Relaxed structures from a DFT study of the aqueous oxidation of the Si-Ge bond of SiHF2-GeH3 (a cluster model of SiGe) by H2O2; 3 further explicit waters, multistep oxidation

They can include metastable forms and fragments. Learned potentials proposed many of the starting structures.

The reactants' complex (2 F, 1 Ge, 12 H, 5 O and 1 Si atoms, singlet), relaxed in B3LYP-D4 in a continuum of water:
21
pbc="F F F"
F 0.019 3.293 -1.787
Si -0.332 1.753 -1.355
F 0.812 1.508 -0.217
Ge -2.53 1.816 -0.431
O -0.743 -0.801 -0.962
O -1.256 -1.4 0.243
O 0.363 -0.127 2.036
O 1.585 -2.016 -1.247
O 2.487 -1.758 1.312
H 0.014 0.981 -2.56
H -3.101 3.238 -0.587
H -3.44 0.818 -1.164
H -2.467 1.46 1.064
H 0.078 0.097 2.936
H -0.741 -0.94 0.957
H 1.514 -2.963 -1.443
H 0.528 0.721 1.589
H 0.122 -1.295 -1.111
H 3.317 -1.262 1.387
H 1.975 -1.965 -0.336
H 1.796 -1.16 1.676

The products' complex (2 F, 1 Ge, 12 H, 5 O and 1 Si atoms, singlet), relaxed in B3LYP-D4 in a continuum of water:
21
pbc="F F F"
F 0.625 -2.647 -2.562
Si 0.081 -1.407 -1.694
F 0.954 -0.162 -2.233
Ge 1.717 -2.045 1.019
O 0.096 2.464 -0.946
O 0.329 -1.641 -0.137
O -2.442 1.428 -0.649
O 0.677 1.67 1.627
O -1.495 -0.046 1.499
H -1.321 -1.174 -2.021
H 2.355 -3.319 0.458
H 2.64 -0.822 0.98
H 0.998 -2.236 2.354
H 0.564 1.863 -1.547
H -0.076 1.03 1.684
H -1.571 1.865 -0.823
H -1.938 0.46 0.775
H 1.474 1.121 1.671
H 0.402 2.203 -0.041
H -3.052 2.151 -0.441
H -1.017 -0.754 1.028

An intermediate (2 F, 1 Ge, 12 H, 5 O and 1 Si atoms, singlet), relaxed in B3LYP-D4 in a continuum of water:
21
pbc="F F F"
F 0.237 -1.433 -3.179
Si -0.44 -0.321 -2.06
F 0.959 0.592 -2.106
Ge -0.599 -2.082 -0.418
O -1.326 2.141 -1.226
O -1.136 0.769 -0.76
O 0.034 -0.661 3.101
O 2.508 1.124 0.158
O 0.222 1.221 1.338
H -1.455 0.149 -3.029
H 0.803 -2.39 0.161
H -1.528 -1.81 0.787
H -1.097 -3.388 -1.079
H -2.296 2.223 -1.197
H -0.381 1.001 0.524
H -0.49 -1.389 2.724
H -0.457 -0.382 3.891
H 2.979 1.971 0.116
H 2.156 0.978 -0.743
H 0.133 0.476 2.029
H 1.174 1.211 0.966
